Relaxed point defects in Ca2SeS (R3m)

Each is one defect in a periodic cell, named by the atoms that it adds and removes. Nearby atoms may have rearranged, and its site needn't be the most stable one. Unless it was free, the lattice is the bulk crystal's, which may come from another functional.

One S vacancy (Ca42S20Se21, charge +2), loosely relaxed in r2SCAN+rVV10:
83
Lattice="-8.147 -7.0555 0 2.0368 -10.5833 0 -4.0735 -2.3518 20.3572" pbc="T T T"
Ca -4.078 -14.11 0.015
Ca -2.002 -10.578 0.012
Ca -4.087 -7.089 0.014
Ca -0.021 -7.027 0.01
Ca -6.111 -17.433 0.13
Ca -5.93 -10.687 0.13
Ca -2.219 -3.632 0.131
Se 0.05 -11.782 1.725
Se -6.155 -8.262 1.726
Se -0.004 -4.647 1.722
Se -6.124 -15.214 1.827
Se -4.005 -11.786 1.828
Se -2.036 -8.228 1.778
Se -4.135 -4.745 1.828
Ca -6.115 -10.585 3.635
Ca -1.999 -10.573 3.611
Ca -8.142 -7.054 3.634
Ca -4.084 -7.088 3.611
Ca -0.024 -7.027 3.612
Ca -2.035 -3.521 3.635
Ca -4.076 -14.111 3.651
Se -6.122 -12.931 5.377
Se -2.028 -12.929 5.377
Se -8.147 -9.405 5.372
Se -4.069 -9.421 5.366
Se 0.009 -9.397 5.367
Se -6.11 -5.891 5.378
Se -2.051 -5.877 5.367
Ca -8.152 -14.107 7.179
Ca -4.075 -14.112 7.186
Ca -6.112 -10.583 7.185
Ca -2.033 -10.58 7.179
Ca -8.147 -7.056 7.188
Ca -4.076 -7.062 7.179
Ca -2.033 -3.526 7.186
Se -6.113 -15.286 8.902
Se -8.148 -11.758 8.903
Se -4.073 -11.757 8.899
Se -0.002 -11.759 8.904
Se -6.11 -8.233 8.904
Se -2.037 -8.229 8.901
Se -4.072 -4.704 8.898
Ca -8.149 -16.462 10.617
Ca -6.109 -12.936 10.617
Ca -2.041 -12.936 10.62
Ca -8.15 -9.406 10.618
Ca -4.071 -9.404 10.619
Ca -6.107 -5.879 10.617
Ca -2.04 -5.875 10.62
S -6.111 -10.582 12.248
S -8.153 -14.109 12.26
S -4.076 -14.123 12.267
S -10.193 -10.574 12.266
S -2.036 -10.588 12.264
S -8.142 -7.05 12.26
S -4.064 -7.05 12.267
Ca -6.127 -15.296 13.834
Ca -8.159 -11.75 13.812
Ca -4.077 -11.772 13.811
Ca -10.184 -8.214 13.834
Ca -6.098 -8.225 13.813
Ca -2.022 -8.235 13.834
Ca -4.072 -4.701 13.86
S -8.148 -16.463 15.507
S -6.169 -12.908 15.465
S -4.066 -9.469 15.466
S -8.096 -9.372 15.465
S -2.037 -12.983 15.568
S -10.227 -12.912 15.568
S -6.069 -5.851 15.564
Ca -4.243 -14.014 16.982
Ca -10.017 -10.485 16.981
Ca -4.077 -7.247 16.982
Ca -8.175 -14.114 17.099
Ca -6.111 -10.582 17.1
Ca -2.02 -10.605 17.1
Ca -8.136 -7.027 17.097
S -10.208 -15.25 18.738
S -6.071 -15.284 18.742
S -8.189 -11.761 18.73
S -4.052 -11.793 18.73
S -10.201 -8.27 18.743
S -6.094 -8.191 18.73

One S vacancy (Ca42S20Se21, charge +1, atomic moments summing to 0.2 μB), loosely relaxed in r2SCAN+rVV10:
83
Lattice="-8.147 -7.0555 0 2.0368 -10.5833 0 -4.0735 -2.3518 20.3572" pbc="T T T"
Ca -6.112 -17.558 0.049
Ca -4.075 -14.111 0.002
Ca -6.04 -10.624 0.049
Ca -2.023 -10.578 0.004
Ca -4.076 -7.07 0.003
Ca -0.013 -7.044 0.002
Ca -2.109 -3.57 0.049
Se -6.116 -15.268 1.795
Se -4.058 -11.765 1.797
Se 0.022 -11.769 1.759
Se -6.131 -8.244 1.759
Se -2.036 -8.229 1.785
Se -4.087 -4.714 1.798
Se -0.001 -4.678 1.759
Ca -4.075 -14.113 3.61
Ca -6.115 -10.582 3.609
Ca -2.022 -10.58 3.592
Ca -8.145 -7.056 3.606
Ca -4.078 -7.069 3.594
Ca -0.01 -7.043 3.594
Ca -2.033 -3.523 3.608
Se -6.116 -12.935 5.373
Se -2.033 -12.932 5.372
Se -8.148 -9.404 5.374
Se -4.071 -9.414 5.367
Se 0.003 -9.403 5.368
Se -6.11 -5.886 5.374
Se -2.044 -5.878 5.368
Ca -8.152 -14.109 7.173
Ca -4.074 -14.113 7.174
Ca -6.112 -10.583 7.172
Ca -2.035 -10.581 7.173
Ca -8.148 -7.054 7.178
Ca -4.074 -7.06 7.172
Ca -2.035 -3.526 7.176
Se -6.112 -15.284 8.9
Se -8.145 -11.756 8.901
Se -4.077 -11.757 8.898
Se 0 -11.76 8.901
Se -6.111 -8.235 8.901
Se -2.038 -8.23 8.903
Se -4.073 -4.703 8.9
Ca -8.147 -16.463 10.626
Ca -6.11 -12.936 10.63
Ca -2.04 -12.931 10.629
Ca -8.15 -9.406 10.63
Ca -4.073 -9.405 10.631
Ca -6.11 -5.88 10.627
Ca -2.036 -5.875 10.629
S -8.15 -14.113 12.26
S -4.073 -14.115 12.262
S -10.189 -10.579 12.262
S -6.111 -10.583 12.254
S -2.036 -10.582 12.263
S -8.146 -7.052 12.26
S -4.07 -7.051 12.263
Ca -8.149 -11.759 13.847
Ca -4.075 -11.759 13.849
Ca -6.111 -8.23 13.848
Ca -6.116 -15.291 13.858
Ca -10.185 -8.223 13.857
Ca -2.03 -8.23 13.86
Ca -4.073 -4.701 13.871
S -8.148 -16.463 15.5
S -2.038 -12.953 15.529
S -10.2 -12.921 15.53
S -6.123 -12.93 15.495
S -8.138 -9.4 15.493
S -4.073 -9.419 15.495
S -6.092 -5.87 15.529
Ca -8.16 -14.116 17.107
Ca -4.14 -14.073 17.062
Ca -6.111 -10.582 17.111
Ca -2.027 -10.59 17.11
Ca -10.118 -10.541 17.064
Ca -4.072 -7.13 17.062
Ca -8.146 -7.043 17.108
S -10.196 -15.269 18.741
S -6.09 -15.285 18.74
S -8.169 -11.76 18.733
S -4.064 -11.774 18.732
S -10.191 -8.251 18.742
S -6.104 -8.21 18.732

One Se vacancy (Ca42S21Se20, charge +2), loosely relaxed in r2SCAN+rVV10:
83
Lattice="-8.147 -7.0555 0 2.0368 -10.5833 0 -4.0735 -2.3518 20.3572" pbc="T T T"
Se -6.055 -15.273 1.789
Se -4.057 -11.826 1.791
Se -0.022 -11.82 1.788
Se -6.062 -8.177 1.79
Se -2.078 -8.184 1.789
Se -0.07 -4.688 1.791
Ca -6.113 -10.583 3.605
Ca -2.022 -10.61 3.598
Ca -0.032 -7.057 3.598
Ca -8.135 -7.029 3.596
Ca -4.237 -14.022 3.71
Ca -4.072 -7.241 3.71
Ca -1.879 -3.432 3.709
Se -2.038 -12.982 5.318
Se -6.076 -5.858 5.32
Se -2.079 -5.861 5.32
Se -6.175 -12.91 5.404
Se -4.066 -9.476 5.405
Se -8.095 -9.369 5.404
Se -0.001 -9.41 5.352
Ca -8.176 -14.119 7.195
Ca -4.072 -14.113 7.218
Ca -6.114 -10.586 7.234
Ca -2.017 -10.607 7.195
Ca -4.079 -7.056 7.219
Ca -8.14 -7.03 7.194
Ca -2.037 -3.532 7.219
Se -6.116 -15.278 8.895
Se -8.158 -11.768 8.906
Se -4.064 -11.764 8.905
Se 0.01 -11.761 8.895
Se -6.114 -8.222 8.905
Se -2.045 -8.242 8.895
Se -4.075 -4.704 8.902
Ca -8.148 -16.463 10.647
Ca -6.111 -12.936 10.653
Ca -2.032 -12.935 10.656
Ca -8.149 -9.409 10.652
Ca -4.077 -9.406 10.655
Ca -6.115 -5.875 10.654
Ca -2.042 -5.886 10.655
S -8.15 -14.114 12.257
S -4.075 -14.11 12.26
S -10.183 -10.585 12.259
S -6.113 -10.584 12.258
S -2.036 -10.583 12.258
S -8.15 -7.056 12.257
S -4.078 -7.054 12.261
Ca -6.116 -15.29 13.861
Ca -8.148 -11.761 13.86
Ca -4.076 -11.758 13.857
Ca -10.181 -8.232 13.862
Ca -6.115 -8.23 13.86
Ca -2.04 -8.233 13.86
Ca -4.076 -4.7 13.861
S -8.153 -16.473 15.508
S -10.185 -12.935 15.491
S -6.11 -12.941 15.502
S -2.038 -12.93 15.504
S -8.138 -9.406 15.507
S -4.082 -9.407 15.503
S -6.12 -5.873 15.506
Ca -8.151 -14.122 17.056
Ca -4.078 -14.097 17.077
Ca -10.174 -10.578 17.054
Ca -6.098 -10.591 17.078
Ca -2.053 -10.592 17.078
Ca -8.15 -7.055 17.096
Ca -4.084 -7.048 17.056
S -10.239 -15.263 18.715
S -8.144 -11.816 18.716
S -4.026 -4.669 18.714
S -6.113 -15.327 18.799
S -4.075 -11.761 18.758
S -10.153 -8.212 18.797
S -6.146 -8.212 18.795
Ca -8.299 -16.38 20.227
Ca -8.146 -9.574 20.226
Ca -5.964 -5.791 20.225
Ca -10.173 -19.967 20.338
Ca -6.101 -12.956 20.336
Ca -10.186 -12.934 20.336
Ca -4.101 -9.408 20.336

One Se vacancy (Ca42S21Se20, charge +1, atomic moments summing to 0.2 μB), loosely relaxed in r2SCAN+rVV10:
83
Lattice="-8.147 -7.0555 0 2.0368 -10.5833 0 -4.0735 -2.3518 20.3572" pbc="T T T"
Se -6.079 -15.285 1.794
Se -4.068 -11.795 1.794
Se -0.015 -11.794 1.794
Se -6.089 -8.199 1.794
Se -2.054 -8.204 1.793
Se -0.04 -4.696 1.793
Ca -4.124 -14.085 3.63
Ca -6.112 -10.582 3.591
Ca -2.035 -10.594 3.59
Ca -4.071 -7.114 3.63
Ca -0.012 -7.055 3.592
Ca -8.144 -7.046 3.59
Ca -1.988 -3.5 3.63
Se -2.038 -12.955 5.354
Se -6.121 -12.933 5.376
Se -8.141 -9.401 5.377
Se -4.074 -9.42 5.376
Se -0.003 -9.41 5.363
Se -6.095 -5.873 5.351
Se -2.056 -5.872 5.354
Ca -8.158 -14.115 7.178
Ca -4.073 -14.116 7.193
Ca -6.113 -10.585 7.192
Ca -2.033 -10.591 7.179
Ca -4.077 -7.054 7.193
Ca -8.146 -7.047 7.178
Ca -2.038 -3.531 7.194
Se -6.114 -15.284 8.899
Se -8.151 -11.764 8.902
Se -4.07 -11.762 8.9
Se 0.002 -11.76 8.897
Se -6.114 -8.228 8.901
Se -2.041 -8.236 8.897
Se -4.075 -4.703 8.902
Ca -8.15 -16.465 10.643
Ca -6.111 -12.934 10.647
Ca -2.035 -12.934 10.649
Ca -8.149 -9.409 10.645
Ca -4.077 -9.407 10.646
Ca -6.112 -5.877 10.646
Ca -2.041 -5.882 10.645
S -8.151 -14.112 12.253
S -4.076 -14.111 12.258
S -10.183 -10.586 12.256
S -6.113 -10.583 12.258
S -2.038 -10.583 12.258
S -8.148 -7.055 12.254
S -4.076 -7.055 12.258
Ca -6.116 -15.289 13.87
Ca -8.15 -11.762 13.87
Ca -4.076 -11.76 13.869
Ca -10.182 -8.233 13.87
Ca -6.114 -8.23 13.87
Ca -2.039 -8.23 13.87
Ca -4.074 -4.701 13.869
S -8.153 -16.466 15.502
S -10.187 -12.934 15.496
S -6.113 -12.936 15.498
S -2.038 -12.932 15.499
S -8.145 -9.41 15.501
S -4.077 -9.408 15.496
S -6.112 -5.877 15.499
Ca -8.149 -14.11 17.091
Ca -4.079 -14.104 17.094
Ca -10.186 -10.582 17.092
Ca -6.103 -10.587 17.097
Ca -2.048 -10.587 17.099
Ca -8.149 -7.056 17.098
Ca -4.075 -7.058 17.093
S -10.19 -15.283 18.741
S -8.148 -11.764 18.74
S -4.077 -11.763 18.75
S -4.072 -4.699 18.737
S -6.113 -15.305 18.763
S -10.17 -8.222 18.763
S -6.128 -8.223 18.763
Ca -8.199 -16.435 20.31
Ca -10.186 -12.931 20.346
Ca -6.11 -12.943 20.346
Ca -2.035 -12.928 20.345
Ca -8.149 -9.462 20.31
Ca -4.083 -9.408 20.342
Ca -6.064 -5.85 20.309

One Ca vacancy (Ca41S21Se21, charge -2), relaxed in r2SCAN+rVV10:
83
Lattice="-8.147 -7.0555 0 2.0368 -10.5833 0 -4.0735 -2.3518 20.3572" pbc="T T T"
Se -6.11 -15.29 1.799
Se -4.073 -11.763 1.801
Se 0.001 -11.764 1.795
Se -6.112 -8.232 1.797
Se -2.035 -8.235 1.8
Se -4.072 -4.703 1.8
Se 0.004 -4.704 1.796
Ca -4.073 -14.115 3.582
Ca -6.108 -10.584 3.578
Ca -2.037 -10.587 3.579
Ca -8.147 -7.057 3.58
Ca -4.07 -7.058 3.579
Ca 0 -7.058 3.579
Ca -2.034 -3.531 3.58
Se -6.109 -12.937 5.362
Se -2.038 -12.939 5.365
Se -8.144 -9.411 5.363
Se -4.073 -9.41 5.363
Se 0 -9.41 5.364
Se -6.106 -5.885 5.364
Se -2.035 -5.881 5.367
Ca -8.142 -14.113 7.186
Ca -4.077 -14.12 7.186
Ca -6.108 -10.588 7.187
Ca -2.038 -10.584 7.186
Ca -8.146 -7.06 7.186
Ca -4.067 -7.06 7.186
Ca -2.036 -3.523 7.185
Se -6.108 -15.3 8.886
Se -8.158 -11.763 8.877
Se -4.063 -11.771 8.877
Se -0.007 -11.757 8.887
Se -6.105 -8.223 8.877
Se -2.025 -8.227 8.886
Se -4.071 -4.706 8.887
Ca -8.144 -16.465 10.664
Ca -2.033 -12.99 10.733
Ca -6.126 -12.928 10.653
Ca -8.127 -9.401 10.655
Ca -4.071 -9.429 10.654
Ca -6.066 -5.854 10.732
Ca -2.081 -5.86 10.732
S -4.161 -14.062 12.193
S -10.094 -10.537 12.191
S -4.075 -7.158 12.194
S -8.156 -14.12 12.253
S -6.106 -10.586 12.264
S -2.022 -10.592 12.253
S -8.145 -7.046 12.252
Ca -6.049 -15.29 13.882
Ca -8.207 -11.758 13.874
Ca -4.04 -11.816 13.876
Ca -10.212 -8.29 13.882
Ca -6.078 -8.182 13.876
Ca -2.066 -8.18 13.881
S -8.147 -16.467 15.49
S -6.099 -12.931 15.501
S -8.145 -9.421 15.506
S -4.083 -9.404 15.502
S -10.094 -12.99 15.563
S -2.033 -12.84 15.56
S -6.195 -5.93 15.559
Ca -4.026 -14.138 17.019
Ca -10.227 -10.615 17.019
Ca -4.076 -7.006 17.02
Ca -8.127 -14.123 17.099
Ca -6.108 -10.587 17.092
Ca -2.036 -10.569 17.099
Ca -8.16 -7.063 17.098
S -10.189 -15.284 18.766
S -6.101 -15.287 18.768
S -8.141 -11.75 18.758
S -4.083 -11.765 18.76
S -10.182 -8.241 18.766
S -6.104 -8.244 18.757
S -4.072 -4.707 18.75
Ca -8.147 -16.464 20.333
Ca -10.176 -12.933 20.328
Ca -6.111 -12.939 20.331
Ca -2.039 -12.936 20.327
Ca -8.147 -9.409 20.332
Ca -4.073 -9.409 20.33
Ca -6.108 -5.889 20.326

S in place of one Ca atom (Ca41S22Se21, charge +2), relaxed in r2SCAN+rVV10:
84
Lattice="-8.147 -7.0555 0 2.0368 -10.5833 0 -4.0735 -2.3518 20.3572" pbc="T T T"
Se -4.065 -11.76 1.778
Se -2.081 -8.235 1.798
Se -4.054 -4.665 1.796
Se 0.031 -4.736 1.8
Se -6.127 -15.46 1.979
Se 0.167 -11.671 1.991
Se -6.266 -8.13 1.991
Ca -4.076 -14.084 3.575
Ca -6.08 -10.602 3.58
Ca -2.061 -10.599 3.583
S -8.142 -7.065 3.59
Ca -4.048 -7.043 3.583
Ca -0.028 -7.039 3.588
Ca -2.038 -3.558 3.585
Se 0.153 -9.512 5.185
Se -8.133 -9.229 5.181
Se -6.281 -5.971 5.173
Se -2.06 -12.981 5.37
Se -6.142 -12.903 5.368
Se -4.027 -9.404 5.369
Se -2.048 -5.878 5.392
Ca -8.124 -14.084 7.188
Ca -4.119 -14.089 7.184
Ca -6.068 -10.565 7.185
Ca -2.042 -10.635 7.184
Ca -8.148 -7.058 7.199
Ca -4.062 -7.099 7.194
Ca -2.082 -3.525 7.193
Se -6.119 -15.292 8.879
Se -4.075 -11.761 8.892
Se 0.004 -11.764 8.878
Se -8.146 -11.73 8.853
Se -2.011 -8.252 8.855
Se -6.113 -8.23 8.881
Se -4.106 -4.717 8.853
Ca -2.039 -5.881 10.633
Ca -8.146 -16.47 10.657
Ca -6.115 -12.932 10.652
Ca -2.039 -12.941 10.655
Ca -8.149 -9.406 10.656
Ca -4.066 -9.407 10.653
Ca -6.115 -5.88 10.654
S -8.151 -14.109 12.24
S -10.186 -10.59 12.244
S -6.111 -10.583 12.249
S -4.07 -7.054 12.243
S -4.077 -14.113 12.251
S -2.038 -10.585 12.253
S -8.145 -7.055 12.255
Ca -6.115 -15.284 13.882
Ca -8.15 -11.764 13.879
Ca -4.077 -11.761 13.881
Ca -10.183 -8.232 13.879
Ca -6.109 -8.233 13.88
Ca -2.035 -8.227 13.88
Ca -4.07 -4.705 13.88
S -8.148 -16.461 15.516
S -10.182 -12.938 15.52
S -6.115 -12.935 15.518
S -2.036 -12.934 15.506
S -8.149 -9.408 15.508
S -4.073 -9.409 15.509
S -6.107 -5.88 15.506
Ca -8.146 -14.112 17.117
Ca -4.068 -14.113 17.104
Ca -10.187 -10.578 17.107
Ca -6.117 -10.581 17.103
Ca -2.04 -10.586 17.107
Ca -8.142 -7.05 17.101
Ca -4.072 -7.061 17.104
S -10.184 -15.317 18.789
S -6.079 -15.273 18.79
S -4.075 -11.766 18.771
S -8.174 -11.742 18.789
S -10.187 -8.227 18.77
S -6.11 -8.231 18.756
S -4.068 -4.7 18.773
Ca -8.107 -16.466 20.332
Ca -10.207 -12.968 20.331
Ca -6.128 -12.896 20.33
Ca -2.035 -12.931 20.328
Ca -8.142 -9.361 20.336
Ca -4.11 -9.426 20.336
Ca -6.071 -5.903 20.339

S in place of one Ca atom (Ca41S22Se21, charge -2), relaxed in r2SCAN+rVV10:
84
Lattice="-8.147 -7.0555 0 2.0368 -10.5833 0 -4.0735 -2.3518 20.3572" pbc="T T T"
Ca -4.058 -14.087 0.022
Ca -6.112 -10.587 0.018
Ca 0.042 -7.063 0.007
Ca -8.182 -7.083 0.422
Se -0.412 -11.982 1.289
Se -6.083 -15.136 1.731
Se -5.953 -8.294 1.717
Se -4.077 -11.736 1.813
Se -1.985 -8.216 1.782
Se -4.05 -4.734 1.783
Se -0.009 -4.675 1.786
S 0.805 -11.341 3.016
Ca -4.074 -14.154 3.59
Ca -1.846 -10.574 3.589
Ca -6.122 -10.497 3.611
Ca 0.069 -7.101 3.618
Ca -4.106 -7.05 3.594
Ca -1.944 -3.392 3.6
Se -6.059 -12.922 5.395
Se -2.01 -12.906 5.391
Se -4.036 -9.405 5.384
Se -6.01 -5.832 5.426
Se -2.008 -5.844 5.36
Se -0.079 -9.271 5.548
Se -8.073 -9.537 5.554
Ca -8.123 -7.037 6.935
Ca -4.04 -7.029 7.147
Ca -4.031 -14.115 7.158
Ca -8.134 -14.048 7.194
Ca -6.055 -10.588 7.2
Ca -2.015 -10.548 7.179
Ca -2.005 -3.525 7.174
Se -6.082 -15.282 8.911
Se -4.04 -11.758 8.948
Se 0.036 -11.736 8.91
Se -6.091 -8.205 8.91
Se -4.037 -4.689 8.947
Se -8.121 -11.748 8.978
Se -2.031 -8.198 8.962
Ca -8.118 -16.454 10.615
Ca -6.086 -12.942 10.642
Ca -1.995 -12.917 10.632
Ca -8.123 -9.374 10.62
Ca -4.069 -9.383 10.635
Ca -6.098 -5.87 10.617
Ca -2.019 -5.864 10.663
S -8.129 -14.111 12.282
S -4.051 -14.103 12.273
S -10.168 -10.566 12.283
S -6.098 -10.572 12.275
S -2.022 -10.571 12.269
S -8.132 -7.044 12.274
S -4.07 -7.041 12.284
Ca -6.094 -15.285 13.884
Ca -8.139 -11.752 13.88
Ca -4.061 -11.752 13.876
Ca -10.18 -8.223 13.882
Ca -6.104 -8.222 13.888
Ca -2.029 -8.228 13.878
Ca -4.073 -4.693 13.888
S -8.149 -16.464 15.491
S -10.181 -12.923 15.48
S -6.097 -12.944 15.486
S -2.048 -12.924 15.498
S -8.153 -9.402 15.487
S -4.06 -9.407 15.486
S -6.113 -5.872 15.509
Ca -8.152 -14.117 17.098
Ca -10.24 -10.553 17.143
Ca -6.096 -10.605 17.084
Ca -8.178 -7.063 17.125
Ca -4.054 -7.046 17.106
Ca -4.058 -14.1 17.189
Ca -2.042 -10.601 17.171
S -8.204 -11.729 18.632
S -10.174 -15.268 18.695
S -6.116 -15.279 18.723
S -4.093 -11.745 18.739
S -6.103 -8.302 18.655
S -10.196 -8.227 18.749
S -4.075 -4.727 18.742
Ca -6.303 -12.778 20.267
Ca -8.166 -9.4 20.349
Ca -6.08 -6.101 20.257

S in place of one Ca atom (Ca41S22Se21, charge -4), relaxed in r2SCAN+rVV10:
84
Lattice="-8.147 -7.0555 0 2.0368 -10.5833 0 -4.0735 -2.3518 20.3572" pbc="T T T"
Ca -6.116 -10.656 0
Ca -2.053 -10.575 0.003
Ca -6.106 -17.438 1.136
Se -6.115 -14.641 1.282
Se -0.239 -11.923 1.713
Se -5.884 -8.416 1.735
Se -4.043 -11.773 1.8
Se -1.98 -8.244 1.765
Se -4.104 -4.792 1.757
Se -0.074 -4.693 1.762
Ca -4.319 -14.541 3.545
Ca -6.148 -10.659 3.572
Ca -1.997 -10.635 3.619
Ca 0.23 -7.437 3.566
Ca -4.076 -7.122 3.625
Ca -2.062 -3.555 3.585
S -6.147 -16.665 3.665
Se -6.077 -13.023 5.432
Se -2.052 -12.948 5.409
Se -8.158 -9.619 5.403
Se -4.162 -9.491 5.409
Se -1.954 -5.914 5.359
Se -0.509 -9.257 5.683
Se -5.63 -5.783 5.661
Ca -8.171 -6.904 6.22
Ca -2.048 -3.56 7.138
Ca -8.16 -14.081 7.21
Ca -4.028 -14.118 7.206
Ca -6.158 -10.601 7.171
Ca -3.921 -7.163 7.237
Ca -2.139 -10.681 7.277
Se -6.103 -15.326 8.893
Se 0.008 -11.785 8.906
Se -6.097 -8.255 8.912
Se -8.166 -11.776 8.983
Se -4.127 -11.793 9.004
Se -4.024 -4.724 9.003
Se -2.014 -8.258 9.067
Ca -8.099 -16.514 10.602
Ca -6.131 -12.997 10.639
Ca -2.006 -12.94 10.637
Ca -8.141 -9.386 10.585
Ca -6.119 -5.913 10.577
Ca -4.103 -9.41 10.658
Ca -2.033 -5.89 10.693
S -8.137 -14.139 12.289
S -4.07 -14.127 12.269
S -10.168 -10.574 12.29
S -6.122 -10.6 12.275
S -2.028 -10.594 12.285
S -8.133 -7.07 12.275
S -4.088 -7.06 12.299
Ca -6.1 -15.295 13.882
Ca -8.145 -11.761 13.877
Ca -4.067 -11.765 13.874
Ca -10.181 -8.236 13.888
Ca -6.111 -8.243 13.887
Ca -2.038 -8.24 13.884
Ca -4.073 -4.696 13.878
S -10.183 -12.908 15.449
S -8.157 -16.469 15.46
S -6.091 -12.935 15.456
S -2.033 -12.926 15.488
S -8.154 -9.417 15.473
S -4.069 -9.418 15.467
S -6.111 -5.865 15.462
Ca -8.142 -14.092 17.066
Ca -6.109 -10.595 17.105
Ca -8.173 -7.049 17.087
Ca -4.075 -7.028 17.09
Ca -4.013 -14.07 17.181
Ca -10.221 -10.563 17.196
Ca -2.036 -10.613 17.214
S -10.169 -15.221 18.543
S -6.073 -15.249 18.612
S -6.173 -8.204 18.63
S -8.146 -11.775 18.662
S -4.135 -11.725 18.699
S -10.127 -8.207 18.705
S -4.071 -4.755 18.696
Ca -4.208 -9.317 20.229
Ca -8 -16.369 20.25
Ca -8.162 -9.446 20.347
Ca -6.103 -5.881 20.33

S in place of one Ca atom (Ca41S22Se21, charge +1, atomic moments summing to 0.7 μB), relaxed in r2SCAN+rVV10:
84
Lattice="-8.147 -7.0555 0 2.0368 -10.5833 0 -4.0735 -2.3518 20.3572" pbc="T T T"
Ca -6.11 -17.538 0.037
Ca -6.135 -10.564 0.001
Ca -2.003 -3.495 0.008
Se -6.117 -15.146 1.715
Se -4.063 -11.702 1.782
Se -2.071 -8.204 1.782
Se 0.008 -4.676 1.8
Se -4.051 -4.644 1.795
Se 0.168 -11.646 1.996
Se -6.274 -8.109 2.002
Ca -4.101 -14.099 3.538
Ca 0.012 -7.056 3.545
Ca -6.123 -10.589 3.627
Ca -2.061 -10.595 3.583
S -8.135 -7.061 3.584
Ca -4.045 -7.049 3.583
Ca -2.011 -3.541 3.628
Se 0.157 -9.53 5.179
Se -6.282 -6 5.164
Se -6.117 -12.968 5.369
Se -2.062 -13 5.375
Se -4.038 -9.437 5.386
Se -2.053 -5.939 5.388
Se -8.143 -9.551 5.455
Ca -8.15 -7.157 7.128
Ca -8.124 -14.134 7.162
Ca -4.11 -14.143 7.161
Ca -2.034 -10.662 7.177
Ca -6.09 -10.633 7.208
Ca -4.073 -7.128 7.181
Ca -2.059 -3.588 7.206
Se -6.117 -15.344 8.867
Se -8.148 -11.805 8.91
Se -4.064 -11.808 8.903
Se 0.001 -11.797 8.894
Se -6.109 -8.263 8.897
Se -2.02 -8.277 8.864
Se -4.109 -4.755 8.875
Ca -8.146 -16.493 10.64
Ca -6.112 -12.969 10.648
Ca -8.147 -9.433 10.648
Ca -4.068 -9.435 10.645
Ca -6.124 -5.909 10.644
Ca -2.042 -5.909 10.642
Ca -2.036 -12.961 10.651
S -8.15 -14.132 12.251
S -4.075 -14.129 12.256
S -10.188 -10.599 12.251
S -6.109 -10.597 12.255
S -2.036 -10.593 12.261
S -8.15 -7.068 12.26
S -4.074 -7.071 12.251
Ca -6.112 -15.285 13.885
Ca -8.15 -11.765 13.874
Ca -4.076 -11.76 13.88
Ca -10.183 -8.232 13.88
Ca -6.111 -8.233 13.88
Ca -2.038 -8.226 13.885
Ca -4.072 -4.704 13.88
S -8.146 -16.45 15.508
S -10.182 -12.915 15.506
S -6.114 -12.919 15.509
S -2.034 -12.919 15.499
S -8.149 -9.4 15.499
S -4.076 -9.396 15.503
S -6.109 -5.864 15.501
Ca -8.146 -14.083 17.113
Ca -4.061 -14.082 17.113
Ca -10.19 -10.553 17.119
Ca -6.117 -10.556 17.111
Ca -2.04 -10.559 17.113
Ca -8.144 -7.03 17.106
Ca -4.072 -7.024 17.105
S -10.184 -15.238 18.732
S -4.081 -11.732 18.749
S -6.119 -8.183 18.742
S -6.075 -15.234 18.768
S -8.168 -11.712 18.779
S -10.181 -8.198 18.751
S -4.069 -4.651 18.778
Ca -8.126 -16.407 20.319
Ca -6.116 -12.865 20.345
Ca -4.092 -9.359 20.315
Ca -8.146 -9.327 20.344

S in place of one Ca atom (Ca41S22Se21, charge -1, atomic moments summing to 0.6 μB), relaxed in r2SCAN+rVV10:
84
Lattice="-8.147 -7.0555 0 2.0368 -10.5833 0 -4.0735 -2.3518 20.3572" pbc="T T T"
Ca -4.065 -14.083 0.015
Ca -6.1 -10.577 0.007
Ca -4.06 -7.064 0.006
Ca 0.038 -7.054 0.004
Ca -8.038 -6.993 0.137
Se -0.08 -11.809 1.454
Se -6.102 -15.198 1.728
Se -6.024 -8.27 1.72
Se -4.046 -11.757 1.812
Se -2.003 -8.239 1.801
Se -4.053 -4.7 1.785
Se -0.018 -4.67 1.801
S 0.787 -11.313 3.453
Ca -4.12 -14.192 3.591
Ca -1.991 -10.606 3.621
Ca -6.122 -10.515 3.576
Ca -4.149 -7.055 3.587
Ca 0.048 -7.093 3.579
Ca -2.048 -3.489 3.617
Se -6.101 -12.919 5.378
Se -2.069 -12.937 5.406
Se -4.074 -9.409 5.385
Se -6.045 -5.853 5.431
Se -2.023 -5.881 5.359
Se -8.135 -9.506 5.478
Se -0.082 -9.331 5.484
Ca -8.117 -7.033 7.009
Ca -8.142 -14.056 7.185
Ca -4.066 -14.132 7.166
Ca -6.073 -10.594 7.191
Ca -2.048 -10.58 7.191
Ca -4.064 -7.031 7.155
Ca -2.057 -3.539 7.183
Se -6.106 -15.288 8.899
Se -4.064 -11.762 8.932
Se -8.139 -11.745 8.935
Se 0.022 -11.745 8.892
Se -6.107 -8.219 8.894
Se -2.035 -8.213 8.923
Se -4.061 -4.697 8.941
Ca -8.132 -16.458 10.62
Ca -6.1 -12.94 10.641
Ca -2.01 -12.922 10.636
Ca -8.135 -9.382 10.624
Ca -4.072 -9.388 10.635
Ca -6.109 -5.876 10.625
Ca -2.027 -5.873 10.653
S -8.132 -14.107 12.266
S -4.058 -14.103 12.259
S -10.167 -10.57 12.266
S -6.1 -10.573 12.26
S -2.022 -10.573 12.259
S -8.136 -7.045 12.262
S -4.068 -7.044 12.268
Ca -6.09 -15.28 13.876
Ca -4.057 -11.751 13.87
Ca -8.131 -11.748 13.875
Ca -10.17 -8.223 13.877
Ca -6.098 -8.221 13.878
Ca -2.023 -8.224 13.872
Ca -4.065 -4.691 13.877
S -8.131 -16.455 15.491
S -10.168 -12.922 15.481
S -6.09 -12.935 15.486
S -2.027 -12.922 15.491
S -8.133 -9.398 15.489
S -4.053 -9.399 15.486
S -6.098 -5.869 15.5
Ca -8.132 -14.108 17.101
Ca -4.046 -14.094 17.147
Ca -10.19 -10.564 17.116
Ca -6.084 -10.591 17.093
Ca -2.023 -10.58 17.134
Ca -8.141 -7.05 17.112
Ca -4.046 -7.039 17.105
S -10.163 -15.263 18.704
S -6.082 -15.269 18.748
S -8.154 -11.742 18.676
S -4.063 -11.747 18.734
S -6.091 -8.264 18.693
S -10.157 -8.216 18.727
S -4.057 -4.7 18.732
Ca -6.213 -12.842 20.301
Ca -6.081 -6.01 20.289
